Relaxed structures: Pnma MgB4(101) on F-43m BP(110)

1 cell of MgB4(101) on 3 of BP(110), with [010] along [001]; the film is strained by +4.4% and +3.4% in the plane and −1.2% along its normal. The learned potential PET-MAD placed the film on the substrate, for up to three pairs of terminations. DFT then relaxed up to 6 Å on each side of the interface, with the rest of the substrate held and the rest of the film rigid, and the same atoms of each slab alone.

The interface (122 B, 20 Mg and 42 P atoms), relaxed in r2SCAN+rVV10:
184
Lattice="0 4.527 0 -9.6031 0 0 0 0 57.6" pbc="T T F"
P -6.402 1.087 7.19
P -3.201 1.087 7.19
P 0.001 1.087 7.19
B -8.002 2.029 7.661
B -4.801 2.029 7.661
B -1.599 2.029 7.661
B -6.402 0.004 8.908
B -3.201 0.004 8.908
B 0 0.004 8.908
P -8.002 3.427 8.931
P -4.801 3.427 8.931
P -1.6 3.427 8.931
P -6.401 1.128 10.528
P -3.2 1.128 10.528
P 0.001 1.128 10.528
B -8.002 2.262 10.541
B -4.801 2.262 10.541
B -1.599 2.262 10.541
B -6.402 0 12.135
B -3.201 0 12.135
B 0 0 12.135
P -8.003 3.395 12.135
P -4.802 3.395 12.135
P -1.601 3.395 12.135
P -6.402 1.132 13.736
P -3.201 1.132 13.736
P 0 1.132 13.736
B -8.003 2.264 13.736
B -4.802 2.264 13.736
B -1.601 2.264 13.736
B -6.402 0 15.336
B -3.201 0 15.336
B 0 0 15.336
P -8.003 3.395 15.336
P -4.802 3.395 15.336
P -1.601 3.395 15.336
P -6.402 1.132 16.936
P -3.201 1.132 16.936
P 0 1.132 16.936
B -8.003 2.264 16.936
B -4.802 2.264 16.936
B -1.601 2.264 16.936
B -6.402 0 18.537
B -3.201 0 18.537
B 0 0 18.537
P -8.003 3.395 18.537
P -4.802 3.395 18.537
P -1.601 3.395 18.537
P -6.402 1.132 20.137
P -3.201 1.132 20.137
P 0 1.132 20.137
B -8.003 2.264 20.137
B -4.802 2.264 20.137
B -1.601 2.264 20.137
B -6.402 0 21.738
B -3.201 0 21.738
B 0 0 21.738
P -8.003 3.395 21.738
P -4.802 3.395 21.738
P -1.601 3.395 21.738
P -9.6 1.131 23.343
P -6.393 1.136 23.346
P -3.2 1.135 23.343
B -7.996 2.262 23.322
B -1.599 2.265 23.328
B -4.796 2.268 23.358
B -3.2 0.005 24.937
P -7.992 3.391 24.916
P -1.6 3.397 24.929
B -9.596 4.521 24.94
B -6.389 4.518 24.94
P -4.79 3.402 24.99
B -7.996 2.241 26.471
B -1.6 2.241 26.48
P -3.197 1.143 26.566
P -0.007 1.121 26.553
P -6.369 1.154 26.575
B -4.782 2.279 26.627
B -6.375 4.352 27.979
B -3.157 4.455 28.028
P -8.008 3.406 28.061
P -1.621 3.354 28.1
B -0.017 4.513 28.158
P -4.735 3.432 28.397
Mg -7.891 1.495 29.455
B -0.303 0.413 29.826
Mg -2.46 1.476 29.775
B -4.727 2.795 30.459
B -0.3 1.824 30.774
B -0.287 3.547 30.782
B -7.114 0.433 31.237
B -6.071 1.883 31.29
B -6.062 3.588 31.344
B -8.878 0.409 31.364
B -4.366 1.351 31.582
B -4.365 4.14 31.605
B -3.317 2.744 31.784
B -1.496 2.708 31.85
B -5.799 0.482 32.409
B -0.441 1.301 32.47
B -0.429 4.076 32.461
Mg -7.871 2.708 32.648
Mg -2.602 0.412 33.19
B -0.561 2.694 33.448
Mg -4.735 2.667 33.833
B -6.6 0.483 33.959
Mg -9.03 0.448 34.49
B -6.77 1.868 34.981
B -1.228 2.746 34.968
B -6.753 3.603 34.977
B -3.812 0.473 35.333
B -5.627 0.459 35.455
B -2.767 1.875 35.563
B -2.757 3.607 35.554
B -1.091 1.346 36.123
B -1.1 4.139 36.127
B -7.829 2.759 36.233
B -0.044 2.747 36.352
B -2.628 0.473 36.719
B -6.689 1.347 36.707
B -6.704 4.138 36.709
Mg -4.367 2.772 37.231
Mg -8.841 0.495 37.608
B -6.762 2.745 37.725
B -3.297 0.47 38.308
Mg -1.23 2.723 38.417
Mg -5.699 0.457 38.797
B -3.375 1.868 39.325
B -7.436 2.746 39.312
B -3.358 3.603 39.321
B -0.417 0.473 39.677
B -2.232 0.459 39.799
B -8.975 1.875 39.907
B -8.965 3.607 39.898
B -7.299 1.346 40.467
B -7.308 4.139 40.471
B -4.433 2.759 40.577
B -6.252 2.747 40.696
B -8.836 0.473 41.063
B -3.293 1.347 41.051
B -3.309 4.138 41.052
Mg -0.972 2.772 41.574
Mg -5.446 0.495 41.952
B -3.367 2.745 42.068
B -9.505 0.47 42.652
Mg -7.438 2.723 42.761
Mg -2.304 0.457 43.141
B -9.583 1.868 43.669
B -4.041 2.746 43.655
B -9.566 3.603 43.665
B -6.625 0.473 44.02
B -8.44 0.459 44.142
B -5.57 3.607 44.242
B -5.58 1.875 44.251
B -3.904 1.346 44.81
B -3.913 4.139 44.814
B -1.038 2.759 44.921
B -2.857 2.747 45.039
B -5.441 0.473 45.406
B -9.501 1.347 45.395
B -9.517 4.138 45.396
Mg -7.179 2.772 45.918
Mg -2.061 0.475 46.312
B -9.572 2.741 46.422
B -6.105 0.477 47.003
Mg -4.011 2.699 47.161
Mg -8.535 0.506 47.416
B -6.19 1.876 48.015
B -0.627 2.761 48.023
B -6.181 3.608 48.006
B -3.217 0.529 48.423
B -5.053 0.485 48.505
B -2.125 3.649 48.592
B -2.181 1.935 48.708
B -0.49 1.39 49.208
B -0.472 4.176 49.179
B -7.236 2.755 49.265
B -9.026 2.779 49.456
B -1.947 0.509 49.721
B -6.158 1.316 49.762
B -6.147 4.166 49.764
Mg -3.656 3.595 50.346
Mg -8.328 0.505 50.415
B -5.803 2.727 50.453

The strained slab of Pnma MgB4(101) alone (80 B and 20 Mg atoms), relaxed in r2SCAN+rVV10:
100
Lattice="0 4.527 0 -9.6031 0 0 0 0 33.6" pbc="T T F"
Mg -3.23 1.115 6.374
Mg -7.864 2.793 6.541
B -0.873 0.507 6.578
B -4.593 2.788 7.17
B -0.513 3.61 7.244
B -0.514 1.939 7.25
B -7.182 0.533 7.478
B -9.009 0.52 7.729
B -6.119 1.925 7.789
B -6.107 3.666 7.765
B -4.448 4.196 8.292
B -4.485 1.408 8.384
B -1.584 2.775 8.488
B -3.42 2.795 8.574
B -6.015 0.516 8.943
B -0.436 1.376 8.996
B -0.435 4.169 8.989
Mg -7.663 2.77 9.536
Mg -2.651 0.475 9.787
B -0.518 2.772 9.994
B -6.665 0.495 10.564
Mg -4.595 2.739 10.65
Mg -9.081 0.499 11.079
B -6.751 1.89 11.595
B -1.209 2.768 11.582
B -6.734 3.625 11.592
B -3.793 0.495 11.947
B -5.609 0.481 12.069
B -2.748 1.897 12.177
B -2.739 3.628 12.169
B -1.072 1.368 12.737
B -1.082 4.161 12.741
B -7.81 2.78 12.847
B -0.025 2.768 12.966
B -2.609 0.495 13.333
B -6.67 1.369 13.321
B -6.686 4.159 13.323
Mg -4.348 2.793 13.845
Mg -8.822 0.517 14.222
B -6.744 2.767 14.339
B -3.279 0.491 14.922
Mg -1.212 2.745 15.031
Mg -5.681 0.479 15.411
B -3.356 1.89 15.939
B -7.418 2.768 15.926
B -3.339 3.625 15.935
B -0.398 0.495 16.291
B -2.213 0.481 16.413
B -8.956 1.897 16.521
B -8.947 3.628 16.512
B -7.28 1.368 17.081
B -7.29 4.161 17.085
B -4.415 2.78 17.191
B -6.233 2.768 17.31
B -8.817 0.495 17.677
B -3.275 1.369 17.665
B -3.29 4.159 17.666
Mg -0.953 2.793 18.188
Mg -5.427 0.517 18.566
B -3.348 2.767 18.682
B -9.487 0.491 19.266
Mg -7.42 2.745 19.375
Mg -2.286 0.479 19.755
B -9.564 1.89 20.283
B -4.022 2.768 20.269
B -9.547 3.625 20.279
B -6.606 0.495 20.634
B -8.421 0.481 20.756
B -5.561 1.897 20.865
B -5.552 3.628 20.856
B -3.885 1.368 21.424
B -3.895 4.161 21.428
B -1.02 2.78 21.535
B -2.838 2.768 21.654
B -5.422 0.495 22.02
B -9.483 1.369 22.009
B -9.498 4.159 22.01
Mg -7.161 2.793 22.532
Mg -2.042 0.497 22.926
B -9.553 2.763 23.036
B -6.086 0.499 23.617
Mg -3.992 2.721 23.775
Mg -8.516 0.528 24.03
B -6.172 1.898 24.629
B -0.609 2.783 24.638
B -6.163 3.63 24.62
B -3.198 0.551 25.037
B -5.034 0.506 25.119
B -2.106 3.671 25.206
B -2.162 1.956 25.322
B -0.472 1.411 25.822
B -0.454 4.198 25.793
B -7.218 2.776 25.879
B -9.007 2.8 26.07
B -1.929 0.531 26.335
B -6.14 1.338 26.376
B -6.128 4.188 26.378
Mg -8.31 0.527 27.029
Mg -3.638 3.617 26.96
B -5.785 2.749 27.067
